Relaxed surfaces of Ba12Zn11Zr2PdS28 (Fmm2)

Miller indices refer to the conventional cell with roughly a = 9.8 Å, b = 23.0 Å, c = 22.7 Å. A slab's termination, or an adsorbate's site, needn't be the most stable one. Unless it was free, the lattice is the bulk crystal's, which may come from another functional.

A (110) slab (36 Ba, 3 Pd, 84 S, 33 Zn and 6 Zr atoms), relaxed in r2SCAN:
162
Lattice="12.6569 0 0 0 22.9709 0 0 0 29.519" pbc="T T F"
S 2.574 13.523 7.126
S 9.969 5.504 7.631
S 9.783 3.453 8.048
S 2.943 9.318 7.989
Zr 3.61 11.681 8.139
Ba 3.741 6.471 8.316
Zn 7.898 5.976 8.397
S 9.874 10.181 8.434
Zn 9.167 16.471 8.615
Zn 9.041 18.774 8.756
S 6.577 4.225 9.118
S 0.943 5.594 9.11
S 6.863 7.82 9.143
S 7.085 15.451 9.091
S 5.738 11.882 9.236
S 6.912 19.617 9.305
Zn 11.375 5.902 9.485
Ba 0.045 9.696 9.466
Ba 0.715 14.612 9.48
Zn 6.151 17.483 9.537
S 5.875 0.261 9.647
Ba 0.177 2.555 9.623
Ba 0.36 20.728 9.847
S 0.662 17.691 9.944
Zn 8.86 8.931 9.998
S 2.274 0.241 10.064
Pd 8.725 3.377 10.103
Ba 8.781 12.372 10.069
S 2.355 11.991 10.189
S 10.404 15.433 10.38
Ba 8.606 22.909 10.356
Zn 6.301 6.05 10.641
S 10.222 19.749 10.588
S 4.239 17.309 10.718
S 10.787 7.673 10.902
Zn 11.345 17.58 11.042
Ba 4.698 2.464 11.15
S 10.702 4.106 11.095
Ba 4.564 9.583 11.228
Zn 8.191 15.594 11.174
Ba 4.626 21.107 11.223
S 4.082 6.247 11.328
Ba 4.681 14.091 11.273
Zn 8.024 19.605 11.407
S 11.655 0.265 11.512
S 11.71 11.897 11.536
S 7.989 9.976 12.032
S 7.932 2.394 12.164
Zn 10.048 6.007 12.332
Ba 1.034 6.111 12.266
S 7.736 17.526 12.348
Zr 1.52 0.347 12.43
S 7.766 6.139 12.406
S 1.461 2.922 12.478
S 1.455 9.27 12.465
Zr 1.46 11.861 12.507
S 1.454 14.459 12.574
S 1.457 20.689 12.644
S 7.653 13.965 12.684
Zn 5.454 17.394 12.668
Ba 1.882 17.571 12.777
S 7.607 21.352 12.875
Zn 7.395 8.196 13.334
S 11.431 17.525 13.423
S 3.87 0.318 13.537
Zn 7.374 4.169 13.454
S 3.862 11.841 13.527
Zn 4.299 6.171 13.716
Ba 11.054 14.143 13.697
Ba 10.995 9.554 13.792
Ba 10.983 21.023 13.833
Ba 11.01 2.588 13.909
S 5.11 4.011 14.027
S 4.709 15.581 14.014
S 4.817 19.221 13.975
S 5.164 8.305 14.095
Zn 9.232 17.447 14.075
S 11.197 6.125 14.345
S 0.48 0.345 14.76
Ba 6.809 0.834 14.76
Ba 6.809 11.527 14.76
S 0.48 11.822 14.76
Pd 6.809 14.839 14.76
Zn 6.809 20.161 14.76
S 2.42 6.125 15.174
S 8.453 8.305 15.424
Zn 4.385 17.447 15.444
S 8.507 4.011 15.492
S 8.908 15.581 15.505
S 8.8 19.221 15.544
Ba 2.607 2.588 15.61
Ba 2.623 9.554 15.727
Ba 2.634 21.023 15.686
Zn 9.318 6.171 15.803
Ba 2.563 14.143 15.822
S 9.747 0.318 15.983
S 9.755 11.841 15.992
Zn 6.243 4.169 16.065
S 2.186 17.525 16.096
Zn 6.222 8.196 16.185
S 6.01 21.352 16.644
Ba 11.736 17.571 16.742
S 5.964 13.965 16.835
S 12.163 14.459 16.945
Zn 8.163 17.394 16.851
S 12.161 20.689 16.875
S 12.156 2.922 17.041
Zr 12.157 11.861 17.012
Zr 12.097 0.347 17.089
S 5.852 6.139 17.113
S 12.162 9.27 17.054
Zn 3.569 6.007 17.187
S 5.882 17.526 17.171
Ba 12.584 6.111 17.253
S 5.685 2.394 17.355
S 5.628 9.976 17.487
S 1.962 0.265 18.007
S 1.907 11.897 17.983
Zn 5.594 19.605 18.112
S 9.535 6.247 18.191
Ba 8.936 14.091 18.246
Ba 9.054 9.583 18.291
Zn 5.426 15.594 18.345
Ba 8.991 21.107 18.296
Ba 8.919 2.464 18.369
S 2.915 4.106 18.424
Zn 2.273 17.58 18.477
S 2.83 7.673 18.617
S 9.378 17.309 18.801
Zn 7.316 6.05 18.878
S 3.395 19.749 18.931
S 3.214 15.433 19.14
Ba 5.011 22.909 19.163
S 11.263 11.991 19.33
Pd 4.892 3.377 19.416
S 11.344 0.241 19.455
Zn 4.758 8.931 19.521
Ba 4.836 12.372 19.45
S 0.298 17.691 19.575
Ba 0.6 20.728 19.672
S 7.742 0.261 19.872
Ba 0.783 2.555 19.896
Zn 2.242 5.902 20.034
Ba 0.245 14.612 20.039
Zn 7.466 17.483 19.982
Ba 0.915 9.696 20.053
S 6.706 19.617 20.214
S 7.88 11.882 20.283
S 7.041 4.225 20.401
S 0.017 5.594 20.41
S 6.754 7.82 20.376
S 6.533 15.451 20.428
Zn 4.576 18.774 20.763
Zn 4.451 16.471 20.904
Zn 5.719 5.976 21.122
S 3.743 10.181 21.085
Ba 9.876 6.471 21.203
Zr 10.008 11.681 21.38
S 3.834 3.453 21.471
S 10.674 9.318 21.53
S 3.648 5.504 21.888
S 11.044 13.523 22.393

A (010) slab (12 Ba, 1 Pd, 28 S, 11 Zn and 2 Zr atoms), relaxed in r2SCAN with the first 15 atoms held:
54
Lattice="9.9344 0 0 -4.9672 11.4854 0 0 0 26.9793" pbc="T T F"
S 2.879 5.404 12.438
S 7.055 5.404 12.438
Ba 2.474 1.962 12.827
Ba 7.46 1.962 12.827
Ba -2.53 8.893 12.81
Ba 2.53 8.893 12.81
S 0 11.148 13.117
S 4.967 11.18 13.126
Zn 4.967 5.356 13.588
S 0 7.362 14.063
S 0 3.661 14.169
Zn -1.466 5.491 14.267
Zn 1.466 5.491 14.267
S 4.967 3.222 14.531
S 4.967 7.509 14.481
S 0 11.08 7.909
S 4.967 11.282 7.903
Ba 2.409 2.159 8.42
Ba 7.526 2.159 8.42
S -2.347 5.43 8.429
S 2.347 5.43 8.429
Ba -2.392 8.706 8.411
Ba 2.392 8.706 8.411
Ba 4.967 5.431 10.039
S 4.967 2.279 10.372
S 0 8.563 10.449
S 4.967 8.581 10.358
Zr 0 11.182 10.45
Zr 4.967 11.164 10.425
S 0 2.295 10.472
Ba 0 5.427 10.499
S -2.485 11.175 10.521
S 2.485 11.175 10.521
S 2.03 1.458 16.132
S 7.905 1.458 16.132
S -2.156 9.133 16.134
S 2.156 9.133 16.134
Ba 4.967 10.635 16.149
Ba 0 11.421 16.186
S 2.596 5.355 16.309
S 7.338 5.355 16.309
Pd 0 8.06 16.294
Zn 0 2.728 16.355
Zn 3.458 3.191 16.381
Zn 6.477 3.191 16.381
Zn 3.576 7.431 16.391
Zn 6.358 7.431 16.391
Zn -1.246 5.632 18.061
Zn 1.246 5.632 18.061
S 4.967 3.087 18.218
Zn 4.967 5.252 18.222
S 4.967 7.416 18.322
S 0 3.767 18.468
S 0 7.468 18.605

A (131) slab (24 Ba, 2 Pd, 56 S, 22 Zn and 4 Zr atoms), relaxed in r2SCAN with the first 42 atoms held:
108
Lattice="12.5135 0 0 5.9152 17.9609 0 0 0 29.3015" pbc="T T F"
Ba 4.974 2.431 12.383
S 12.233 5.559 12.551
S 8.864 7.547 12.639
Ba 13.11 15.853 12.629
S 7.871 1.162 12.824
S 11.453 10.233 12.785
S 10.701 13.736 12.786
Zn 8.401 13.144 13.021
Ba 9.167 4.342 13.172
Zn 9.274 9.781 13.17
Zr 10.251 0.407 13.526
Ba 4.762 14.439 13.81
Zn 4.424 8.966 13.864
Zn 5.622 5.571 14.039
S 14.711 8.529 14.236
S 6.036 17.58 14.19
S 4.929 11.212 14.319
Ba 13.333 2.95 14.379
S 3.36 5.036 14.366
S 14.175 13.204 14.48
Ba 8.918 16.327 14.641
Zn 8.156 7.812 14.846
Ba 11.716 7.808 14.849
S 5.9 7.632 14.999
S 15.187 16.619 14.993
S 3.817 1.375 15.209
S 6.757 3.848 15.237
S 7.76 13.369 15.232
S 10.232 2.091 15.491
S 8.864 9.948 15.46
Zn 6.888 11.178 15.587
Ba 11.102 12.317 15.639
Zn 4.458 3.521 15.783
Zn 2.476 6.73 15.767
S 11.814 15.689 15.824
S 9.216 6.294 16.138
Ba 7.158 0.805 16.182
Zr 14.194 14.875 16.456
S 13.077 5.653 16.684
Ba 15.297 10.955 16.776
Pd 7.338 5.129 17.13
S 16.578 14.094 17.129
S 3.232 0.027 8.08
Zn 8.276 15.972 8.227
Ba 2.632 2.937 8.327
S 7.49 12.066 8.456
S 6.116 15.529 8.47
S 13.153 17.023 8.674
S 12.166 2.079 8.771
Zn 9.708 12.221 8.941
S 9.966 14.518 8.892
Ba 7.083 5.152 8.953
S 13.426 5.694 9.129
Zn 12.119 15.138 9.097
Ba 15.707 14.921 9.157
Zn 5.202 0.199 9.312
S 5.785 2.479 9.286
S 7.79 8.091 9.305
S 11.315 10.722 9.349
Zn 7.753 10.266 9.719
Ba 9.055 1.375 9.899
Zn 6.486 13.682 9.865
S 9.761 4.584 9.988
Ba 10.897 7.639 10.281
S 13.154 13.544 10.282
Zr 12.239 3.937 10.402
Ba 6.716 17.906 10.839
S 4.54 12.775 10.924
Zn 9.689 15.186 11.164
S 2.081 3.028 11.327
Pd 11.538 12.074 11.252
Zn 6.816 7.647 11.406
S 4.809 8.892 11.534
S 16.154 16.702 11.531
S 10.408 17.337 11.544
Ba 2.636 6.298 11.683
S 6.015 5.432 11.766
S 7.439 14.843 11.757
S 7.905 11.121 11.938
Zn 5.599 11.057 12.045
S 11.256 2.176 12.11
Ba 14.531 11.222 12.213
Ba 17.428 17.384 17.12
Zn 5.632 8.368 17.253
S 12.026 9.788 17.576
S 7.885 16.352 17.612
Zn 2.684 0.603 17.668
Zn 1.723 4.026 17.69
Ba 10.484 4.002 17.722
S 3.406 7.758 17.661
S 6.123 10.545 17.717
S 0.781 2.018 17.807
S 13.128 13.143 17.783
S 3.959 4.068 18.055
Ba 7.034 13.489 18.14
Zn 4.783 6.12 18.364
Ba 9.055 9.293 18.361
S 14.273 16.538 18.404
S 7.426 3.222 18.562
S 6.902 6.801 18.747
S 9.767 12.276 18.781
Zn 5.418 2.433 18.907
Ba 11.028 15.425 18.879
S 4.464 0.51 19.097
Zr 12.323 11.599 19.444
S 14.615 11.016 19.937
Ba 14.992 14.022 20.15
S 12.202 13.465 21.063

A (001) slab (24 Ba, 2 Pd, 56 S, 22 Zn and 4 Zr atoms), relaxed in r2SCAN with the first 50 atoms held:
108
Lattice="12.6569 0 0 -4.8593 18.2748 0 0 0 27.2854" pbc="T T F"
S 10.568 0.891 11.601
Zn 1.397 3.273 11.586
Zn 2.502 5.864 11.586
S 5.988 8.246 11.601
S 1.81 10.029 11.601
Zn 5.295 12.41 11.586
Zn 6.401 15.002 11.586
S -2.771 17.384 11.601
S 3.654 3.842 11.748
S 0.245 5.296 11.748
S 7.552 12.979 11.748
S 4.144 14.433 11.748
Pd 0 0 12.235
Pd 3.899 9.137 12.235
S 7.276 2.296 12.815
S 9.279 6.842 12.815
S -1.482 11.433 12.815
S 0.521 15.979 12.815
Ba 4.234 0.944 13.132
Ba 10.408 3.71 13.132
Ba 6.147 5.427 13.132
Ba -0.335 8.193 13.132
Ba 8.133 10.081 13.132
Ba 1.65 12.848 13.132
Ba -2.611 14.565 13.132
Ba 3.563 17.331 13.132
S 0.844 1.977 13.35
S 3.055 7.16 13.35
S 4.742 11.114 13.35
S 6.954 16.298 13.35
Ba 1.949 4.569 14.856
Ba 5.848 13.706 14.856
S 6.328 0 15.416
S 9.699 1.262 15.387
Zr 7.318 2.278 15.408
S 4.9 3.31 15.419
S 8.278 4.569 15.416
S -1.001 5.828 15.419
Zr 9.237 6.86 15.408
S 6.857 7.875 15.387
S -2.43 9.137 15.416
S 0.94 10.4 15.387
Zr -1.44 11.415 15.408
S 8.799 12.447 15.419
S -0.48 13.706 15.416
S 2.898 14.965 15.419
Zr 0.479 15.997 15.408
S -1.901 17.013 15.387
Ba 0 0 15.669
Ba 3.899 9.137 15.669
S 6.346 8.093 7.984
S -2.412 17.231 7.984
S 1.114 2.43 9.449
S 2.916 6.652 9.449
S 5.013 11.567 9.449
S 6.815 15.789 9.449
Zn 2.479 0.581 9.532
S 10.309 4.109 9.541
Zn 5.194 6.947 9.533
S -0.692 7.99 9.542
Zn 6.377 9.719 9.532
S 1.551 13.246 9.541
Zn -3.564 16.084 9.533
S 3.207 17.127 9.542
S 4.843 1.131 9.745
S 6.433 4.859 9.745
Ba 8.692 7.092 9.651
S 8.742 10.268 9.745
S -2.325 13.996 9.745
Ba -0.067 16.23 9.651
Ba 7.834 2.058 9.84
Zn -0.795 5.74 9.82
Ba -0.924 11.196 9.84
Zn 3.103 14.877 9.82
Zn 4.824 3.342 9.94
Zn 8.723 12.48 9.94
Zn 11.649 2.309 10.031
Zn 1.535 8.268 10.031
Zn 2.89 11.446 10.031
Zn 5.433 17.405 10.031
S 1.444 2.712 17.454
S 2.94 6.217 17.453
S 5.343 11.849 17.454
S 6.839 15.355 17.453
Ba 4.206 0.824 17.606
Ba 6.214 5.531 17.606
Ba 8.104 9.961 17.606
Ba -2.544 14.669 17.606
Ba 10.385 3.787 17.821
Ba -0.408 8.156 17.821
Ba 1.627 12.925 17.821
Ba 3.491 17.294 17.821
S 9.162 6.892 17.933
S 0.404 16.029 17.933
S 7.202 2.327 17.963
S -1.556 11.465 17.963
Zn 1.306 4.843 18.39
Zn 5.205 13.98 18.39
Zn 0.546 1.241 18.893
Zn 3.38 7.884 18.892
Zn 4.444 10.378 18.893
Zn 7.279 17.021 18.892
S 11.008 0.703 19.036
S 2.25 9.84 19.036
S 5.583 8.418 19.166
S -3.175 17.555 19.166
S -0.36 5.554 19.537
S 3.539 14.691 19.537

A (111) slab (24 Ba, 2 Pd, 56 S, 22 Zn and 4 Zr atoms), relaxed in r2SCAN with the first 52 atoms held:
108
Lattice="12.5135 0 0 1.9717 12.5023 0 0 0 32.6522" pbc="T T F"
S 9.555 3.707 12.655
Zn 11.515 2.52 13.101
S 3.566 5.477 13.081
S 6.289 8.896 13.17
S 3.927 11.72 13.18
Zn 1.387 5.26 13.634
Ba 7.41 1.468 13.699
S 12.387 9.397 13.755
S 9.555 7.065 13.97
Zr 6.308 11.303 14.122
S 0.977 3.04 14.222
S 10.729 0.743 14.483
Zn 9.051 4.87 14.63
Ba 3.215 8.662 14.611
S 4.346 1.247 15.085
Zn 11.515 7.633 15.103
S 8.691 10.932 15.084
S 6.824 4.661 15.165
S 13.49 6.49 15.573
Ba 3.83 4.315 16.046
Zn 12.783 4.317 16.042
Ba 1.28 0.468 16.207
S 10.527 4.231 16.262
Ba 7.41 7.999 16.257
S 5.329 10.486 16.253
Zn 10.248 1.961 16.39
Ba 11.573 10.914 16.415
S 7.987 1.644 16.931
S 10.729 7.999 17.325
Zn 7.103 3.799 17.364
S 4.346 7.221 17.424
S 1.956 10.004 17.404
S 1.329 3.59 17.898
Zn 10.248 5.81 17.898
Ba 7.417 12.314 17.928
S 11.384 1.009 18.26
Zr 4.336 9.671 18.379
S 7.987 5.676 18.51
S 5.19 3.283 18.682
Ba 1.28 7.031 18.777
Zn 9.085 0.98 18.896
Pd 11.965 3.032 19.323
S 6.719 9.29 19.337
S 4.317 12.083 19.315
S 10.415 11.319 19.404
S 11.384 5.239 19.917
Ba 9.601 8.399 20.326
S 8.585 2.594 20.443
Zn 9.085 4.829 20.403
Ba 5.446 6.343 20.486
S 3.357 8.823 20.498
Ba 13.757 11.277 20.532
S 11.966 5.12 8.248
Ba 1.29 1.519 8.282
Zn 1.6 5.753 8.365
S 3.078 7.362 8.576
S 2.452 11.291 8.934
S 3.918 0.791 9.164
S 8.16 10.541 9.211
Zn 11.061 6.96 9.325
Zn 1.803 9.164 9.272
S 2.719 4.218 9.72
Ba 9.216 3.127 9.784
S 12.033 8.939 9.839
Zr 6.247 0.308 9.962
S 9.021 6.503 10.212
Zn 12.967 4.289 10.369
Ba 5.174 10.417 10.354
Pd 3.131 6.383 10.741
S 8.674 0.233 10.757
S 12.215 2.169 10.84
S 6.341 2.913 10.839
S 2.803 8.548 11.549
Ba 13.507 11.685 11.704
S 12.483 5.903 11.945
Zn 13.018 8.172 11.858
Ba 9.403 9.649 11.968
Ba 3.335 2.165 12.085
Ba 6.48 5.804 12.15
Zn 10.189 5.885 12.087
S 7.363 12.192 12.104
Ba 2.631 2.473 20.598
Zn 6.276 2.567 20.616
S 5.547 0.508 21.384
S 12.517 8.363 21.491
S 12.014 2.127 21.577
S 2.382 5.547 21.592
Zn 9.44 11.634 21.66
Ba 5.707 10.422 22.131
Zn 9.851 2 22.279
S 8.756 6.133 22.264
S 5.832 3.821 22.588
Ba 11.935 5.264 22.815
Zr 2.381 7.976 22.759
S 8.774 9.818 22.839
S 11.29 12.399 23.095
Zn 7.928 4.312 23.251
Zn 5.03 1.575 23.512
S 4.713 7.617 23.45
S 2.197 10.466 23.495
S 2.726 1.919 23.706
Ba 11.597 9.475 24.096
Ba 12.522 0.806 24.234
S 9.517 3.122 24.365
Ba 3.594 4.888 24.405
Zn 8.046 1.264 24.497
S 1.138 6.99 24.711
S 6.106 1.16 25.429

A (113) slab (24 Ba, 2 Pd, 56 S, 22 Zn and 4 Zr atoms), relaxed in r2SCAN with the first 43 atoms held:
108
Lattice="12.6569 0 0 -5.8482 17.8822 0 0 0 29.2228" pbc="T T F"
S 11.708 0.788 12.165
S 9.262 10.236 12.546
Ba 7.107 15.559 12.517
Zr 1.47 1.586 12.819
S 0.456 10.837 13.049
Ba 2.574 5.517 13.144
S 3.85 2.378 13.455
Zn 5.412 8.295 13.455
Zn 7.385 11.393 13.454
Zn 2.91 15.776 13.658
Ba -1.287 16.938 13.672
S -0.468 6.757 13.769
S 3.155 8.627 13.944
S 0.919 14.506 13.851
S 7.951 0.111 13.959
S 5.965 6.169 13.975
S 0.48 3.327 14.288
S 3.87 12.335 14.262
Zn 1.584 12.327 14.412
Ba -2.023 12.415 14.392
Ba 6.809 3.164 14.482
S -4.383 17.799 14.808
Ba 9.057 7.637 14.921
S 6.563 9.742 14.878
S 4.901 15.809 14.942
S 7.623 13.18 15.013
S 9.767 4.313 15.077
Zn 4.306 10.281 15.119
Ba 11.013 1.165 15.44
Zn 5.386 13.57 15.454
Zr -0.51 5.078 15.745
Ba 0.662 8.953 16.024
Zn 0.434 14.394 16.144
Zn 1.549 17.821 16.184
S 1.909 5.862 16.416
S 5.15 0.517 16.54
S -1.803 14.896 16.451
Ba 2.605 2.57 16.618
S -2.471 10.241 16.689
S 0.821 12.097 16.661
Ba 4.859 7.188 16.794
Ba -4.814 15.641 17.096
S 1.95 15.784 17.152
S 3.443 0.113 8.207
Ba 0.65 0.691 9.142
S -4.819 15.57 9.367
Zr -2.527 16.151 9.857
Ba 4.655 2.037 10.374
S 0.047 16.858 10.525
Zn 4.144 7.151 10.607
S 3.094 11.464 10.648
S 2.017 7.832 10.656
Zn 5.227 10.817 10.836
S 1.348 3.205 10.862
S 4.839 5.062 10.92
Ba 0.785 13.892 10.932
Ba 8.661 0.251 11.065
S 5.85 8.691 11.096
S 7.809 3.165 11.172
Ba -0.961 8.531 11.509
S 3.691 15.199 11.537
S -3.325 17.704 11.511
S 6.504 12.472 11.604
Zn 8.062 8.547 11.651
S -2.202 14.346 11.702
S 9.078 6.575 11.764
Pd 6.943 5.304 11.876
Zn 2.307 9.73 12.01
Zn 4.255 13.049 12.027
Ba 10.873 4.026 12.119
S -1.48 6.872 17.16
S 3.905 10.063 17.325
Zn 4.264 15.647 17.251
S 8.393 1.61 17.474
S 5.441 4.151 17.588
Ba 7.233 10.945 17.575
Pd 2.955 12.451 17.569
S -0.491 3.443 17.722
S 5.107 13.499 17.838
S 7.797 7.744 17.913
Zn -1.5 16.721 17.986
Zn 6.17 2.036 18.059
S 5.397 17.388 18.28
Ba 9.092 4.683 18.368
S 2.435 0.045 18.862
Zr -2.461 8.641 18.85
Ba -1.133 12.304 19.02
Ba 0.771 6.093 19.338
S 0.009 9.293 19.254
Zn 9.331 0.475 19.364
Zn 1.621 15.145 19.404
S 1.975 12.951 19.669
Zn 4.624 4.934 19.8
S 3.98 7.203 19.877
S -0.762 15.553 19.851
Ba -0.056 1.622 20.026
Zn 3.57 1.649 19.962
Ba 2.769 10.024 20.03
S 9.012 10.428 20.11
S 2.606 3.625 20.191
S 5.789 1.47 20.364
S 10.197 6.803 20.485
Zn 0.54 17.23 20.594
S 9.668 2.369 20.741
S 2.684 16.689 20.764
Ba 7.215 7.71 20.884
Zn 7.546 2.917 21.026
S 6.516 4.843 21.175
